Relaxed structures: Fm-3m PrH2(111) on Pm-3m ScRh3(100)

6 cells of PrH2(111) on 5 of ScRh3(100), with [10-1] along [010]; the film is strained by −0.7% and −4.5% in the plane and +1.4% along its normal. The learned potential PET-MAD placed the film on the substrate, for up to three pairs of terminations. DFT then relaxed up to 6 Å on each side of the interface, with the rest of the substrate held and the rest of the film rigid, and the same atoms of each slab alone.

The interface (48 H, 24 Pr, 45 Rh and 15 Sc atoms), relaxed in r2SCAN+rVV10:
132
Lattice="3.8909 0 0 0 19.4543 0 0 0 38.4" pbc="T T F"
Sc 0.003 0 7.681
Rh 1.947 1.946 7.707
Sc 0.003 3.891 7.681
Rh 1.947 5.836 7.707
Sc 0.003 7.782 7.681
Rh 1.947 9.727 7.707
Sc 0.003 11.673 7.681
Rh 1.947 13.618 7.707
Sc 0.003 15.564 7.681
Rh 1.947 17.509 7.707
Rh 1.946 0 9.591
Rh 0 1.946 9.591
Rh 1.946 3.89 9.591
Rh 0 5.837 9.591
Rh 1.946 7.781 9.591
Rh 0 9.728 9.591
Rh 1.946 11.672 9.591
Rh 0 13.619 9.591
Rh 1.946 15.563 9.591
Rh 0 17.51 9.591
Sc 3.889 0.003 11.536
Rh 1.944 1.947 11.518
Sc 3.889 3.894 11.536
Rh 1.944 5.838 11.518
Sc 3.889 7.784 11.536
Rh 1.944 9.729 11.518
Sc 3.889 11.675 11.536
Rh 1.944 13.62 11.518
Sc 3.889 15.566 11.536
Rh 1.944 17.511 11.518
Rh 3.89 1.944 13.445
Rh 3.89 9.684 13.441
Rh 1.944 11.67 13.403
Rh 3.89 13.662 13.45
Rh 1.944 3.908 13.459
Rh 3.89 5.859 13.48
Rh 1.945 7.76 13.492
Rh 1.944 15.597 13.471
Rh 3.89 17.498 13.474
Rh 1.944 19.442 13.463
Sc 3.889 11.64 15.219
Rh 1.944 1.941 15.323
Sc 3.89 3.969 15.342
Rh 1.944 13.655 15.348
Rh 1.945 9.655 15.406
Sc 3.89 19.405 15.374
Rh 1.945 5.855 15.505
Sc 3.89 7.766 15.47
Sc 3.89 15.582 15.464
Rh 1.945 17.537 15.491
Rh 3.89 1.946 17.095
Rh 1.941 11.7 17.067
Rh 3.888 9.918 17.341
Rh 3.888 13.457 17.29
Rh 1.945 0.026 17.39
Rh 1.944 3.778 17.353
Rh 1.946 7.879 17.445
Rh 1.944 15.494 17.403
Rh 3.89 5.859 17.462
Rh 3.889 17.444 17.451
H 0.001 4.052 17.581
H 1.973 13.786 17.907
H 1.949 0.796 18.955
H 1.949 7.297 19.041
H 0.008 10.483 18.998
H 0.004 17.125 19.129
Pr 1.949 5.135 19.749
Pr 0.004 8.299 19.743
Pr 1.954 11.6 19.748
Pr 0.006 14.915 19.689
Pr 0.004 1.885 19.757
Pr 1.949 18.084 19.849
H 1.949 2.933 20.634
H 1.95 9.447 20.646
H 0.008 12.683 20.623
H 0.003 6.101 20.676
H 1.952 15.861 20.66
H 0.004 19.21 20.675
H 0.004 1.858 22.22
H 1.949 5.101 22.2
H 0.004 8.33 22.186
H 1.951 11.593 22.203
H 0.005 14.833 22.163
H 1.95 18.075 22.245
Pr 1.95 2.912 23.004
Pr 0.004 6.133 23.033
Pr 1.95 9.391 23.026
Pr 0.005 12.646 23
Pr 1.951 15.865 23.024
Pr 0.004 19.125 23.054
H 1.95 0.72 23.915
H 0.004 3.943 23.914
H 1.95 7.195 23.906
H 0.004 10.443 23.901
H 1.95 13.675 23.907
H 0.005 16.916 23.908
H 1.95 2.892 25.383
H 0.004 6.135 25.383
H 1.95 9.377 25.383
H 0.004 12.619 25.383
H 1.95 15.862 25.383
H 0.004 19.104 25.383
Pr 1.95 0.692 26.3
Pr 0.005 3.934 26.3
Pr 1.95 7.176 26.3
Pr 0.005 10.419 26.3
Pr 1.95 13.661 26.3
Pr 0.005 16.904 26.3
H 0.005 1.741 27.241
H 1.951 4.983 27.241
H 0.005 8.226 27.241
H 1.951 11.468 27.241
H 0.005 14.71 27.241
H 1.951 17.953 27.241
H 1.948 0.678 28.721
H 0.003 3.92 28.721
H 1.948 7.162 28.721
H 0.003 10.405 28.721
H 1.948 13.647 28.721
H 0.003 16.89 28.721
Pr 0.006 1.726 29.569
Pr 1.951 4.968 29.569
Pr 0.006 8.21 29.569
Pr 1.951 11.453 29.569
Pr 0.006 14.695 29.569
Pr 1.951 17.938 29.569
H 1.95 2.771 30.581
H 0.005 6.014 30.581
H 1.95 9.256 30.581
H 0.005 12.499 30.581
H 1.95 15.741 30.581
H 0.005 18.983 30.581

The strained slab of Fm-3m PrH2(111) alone (48 H and 24 Pr atoms), relaxed in r2SCAN+rVV10:
72
Lattice="3.8909 0 0 0 19.4543 0 0 0 25.6" pbc="T T F"
H 1.956 0.844 7.035
H 0.01 4.087 7.035
H 1.956 7.329 7.035
H 0.011 10.571 7.035
H 1.956 13.814 7.035
H 0.01 17.056 7.035
Pr 0.011 1.895 8.026
Pr 1.956 5.137 8.026
Pr 0.011 8.38 8.026
Pr 1.956 11.622 8.026
Pr 0.011 14.864 8.026
Pr 1.956 18.107 8.026
H 1.956 2.942 8.79
H 0.01 6.184 8.79
H 1.956 9.427 8.79
H 0.011 12.669 8.79
H 1.956 15.912 8.79
H 0.011 19.154 8.79
H 0.011 1.869 10.323
H 1.957 5.112 10.323
H 0.011 8.354 10.323
H 1.957 11.596 10.324
H 0.011 14.839 10.323
H 1.957 18.081 10.323
Pr 1.957 2.917 11.198
Pr 0.012 6.16 11.198
Pr 1.957 9.402 11.198
Pr 0.012 12.645 11.198
Pr 1.957 15.887 11.198
Pr 0.012 19.129 11.198
H 1.957 0.719 12.07
H 0.012 3.962 12.07
H 1.957 7.204 12.07
H 0.012 10.446 12.07
H 1.957 13.689 12.07
H 0.012 16.931 12.07
H 1.958 2.911 13.55
H 0.013 6.154 13.55
H 1.958 9.396 13.55
H 0.013 12.638 13.55
H 1.958 15.881 13.55
H 0.013 19.123 13.55
Pr 1.958 0.711 14.468
Pr 0.013 3.953 14.468
Pr 1.958 7.195 14.468
Pr 0.013 10.438 14.468
Pr 1.958 13.68 14.468
Pr 0.013 16.922 14.468
H 0.013 1.76 15.409
H 1.959 5.002 15.409
H 0.013 8.245 15.409
H 1.959 11.487 15.409
H 0.013 14.729 15.409
H 1.959 17.972 15.409
H 1.957 0.697 16.888
H 0.011 3.939 16.888
H 1.957 7.181 16.888
H 0.011 10.424 16.888
H 1.957 13.666 16.888
H 0.011 16.909 16.888
Pr 0.014 1.745 17.737
Pr 1.959 4.987 17.737
Pr 0.014 8.229 17.737
Pr 1.959 11.472 17.737
Pr 0.014 14.714 17.737
Pr 1.959 17.957 17.737
H 1.958 2.79 18.749
H 0.013 6.033 18.749
H 1.958 9.275 18.749
H 0.013 12.518 18.749
H 1.958 15.76 18.749
H 0.013 19.002 18.749

The interface (48 H, 24 Pr, 45 Rh and 15 Sc atoms), relaxed in r2SCAN+rVV10:
132
Lattice="3.8909 0 0 0 19.4543 0 0 0 38.4" pbc="T T F"
Rh 0.002 1.945 7.556
Rh 1.948 3.884 7.557
Rh 0.002 5.836 7.556
Rh 1.948 7.775 7.557
Rh 0.002 9.727 7.556
Rh 1.948 11.666 7.557
Rh 0.002 13.618 7.556
Rh 1.948 15.557 7.557
Rh 0.002 17.509 7.556
Rh 1.948 19.448 7.557
Sc 0.002 0.002 9.408
Rh 1.946 1.944 9.383
Sc 0.002 3.893 9.408
Rh 1.946 5.835 9.383
Sc 0.002 7.784 9.408
Rh 1.946 9.726 9.383
Sc 0.002 11.674 9.408
Rh 1.946 13.617 9.383
Sc 0.002 15.565 9.408
Rh 1.946 17.508 9.383
Rh 0.002 1.944 11.329
Rh 1.946 3.887 11.329
Rh 0.002 5.835 11.329
Rh 1.946 7.778 11.329
Rh 0.002 9.726 11.329
Rh 1.946 11.668 11.329
Rh 0.002 13.617 11.329
Rh 1.946 15.559 11.329
Rh 0.002 17.508 11.329
Rh 1.946 19.45 11.329
Rh 1.939 9.72 13.217
Sc 3.885 11.69 13.245
Rh 1.956 1.952 13.261
Sc 0.005 3.901 13.281
Rh 1.944 5.828 13.267
Sc 3.885 7.761 13.263
Rh 1.936 13.638 13.265
Sc 3.887 15.565 13.303
Rh 1.952 17.491 13.273
Sc 0.016 19.439 13.254
Rh 1.987 -0.001 15.137
Rh 3.884 9.7 15.137
Rh 1.938 11.703 15.14
Rh 0.057 1.973 15.213
Rh 3.877 5.849 15.241
Rh 1.93 7.721 15.232
Rh 3.868 13.643 15.223
Rh 3.885 17.461 15.249
Rh 1.955 3.894 15.253
Rh 1.929 15.551 15.348
Sc 3.886 11.662 16.921
Sc 0.101 19.447 16.886
Sc 3.86 3.935 17.041
Rh 1.932 9.743 16.955
Sc 3.868 7.831 17.088
Sc 3.835 15.518 17.167
Rh 2.057 1.905 17.252
Rh 1.89 13.531 17.341
Rh 1.965 17.562 17.307
Rh 1.921 5.856 17.352
H 3.265 2.039 18.489
H 1.636 12.305 18.53
H 1.488 18.338 18.769
H 1.569 5.287 18.902
H 3.681 8.436 19.163
H 3.648 15.26 19.249
Pr 1.715 9.625 19.716
Pr 1.558 3.094 19.922
Pr 3.603 13.074 19.912
Pr 3.547 6.318 19.977
Pr 1.692 16.189 19.958
Pr 3.43 19.381 19.952
H 3.643 10.765 20.607
H 3.486 4.093 20.741
H 1.621 7.468 20.74
H 1.498 0.916 20.78
H 1.659 14.01 20.818
H 3.616 17.265 20.812
H 1.639 9.627 22.242
H 1.572 3.119 22.318
H 3.541 6.392 22.329
H 3.571 12.912 22.29
H 3.508 19.36 22.267
H 1.635 16.142 22.355
Pr 3.579 10.701 23.082
Pr 1.573 0.939 23.161
Pr 3.518 4.184 23.151
Pr 1.601 7.444 23.157
Pr 1.628 13.936 23.176
Pr 3.574 17.178 23.184
H 3.522 1.988 24.026
H 1.581 5.238 24.027
H 3.551 8.514 24.004
H 1.63 11.721 24.01
H 3.571 14.982 24.035
H 1.623 18.213 24.042
H 1.606 0.945 25.5
H 3.552 4.188 25.5
H 1.606 7.43 25.5
H 3.552 10.673 25.5
H 1.606 13.915 25.5
H 3.552 17.157 25.5
Pr 3.552 1.987 26.417
Pr 1.607 5.23 26.417
Pr 3.552 8.472 26.417
Pr 1.607 11.714 26.417
Pr 3.552 14.957 26.417
Pr 1.607 18.199 26.417
H 1.607 3.037 27.358
H 3.553 6.279 27.358
H 1.607 9.521 27.358
H 3.553 12.764 27.358
H 1.607 16.006 27.358
H 3.553 19.248 27.358
H 3.551 1.973 28.837
H 1.605 5.216 28.837
H 3.551 8.458 28.837
H 1.605 11.7 28.837
H 3.551 14.943 28.837
H 1.605 18.185 28.837
Pr 1.608 3.021 29.686
Pr 3.553 6.264 29.686
Pr 1.608 9.506 29.686
Pr 3.553 12.748 29.686
Pr 1.608 15.991 29.686
Pr 3.553 19.233 29.686
H 1.607 0.825 30.698
H 3.552 4.067 30.698
H 1.607 7.309 30.698
H 3.552 10.552 30.698
H 1.607 13.794 30.698
H 3.552 17.037 30.698
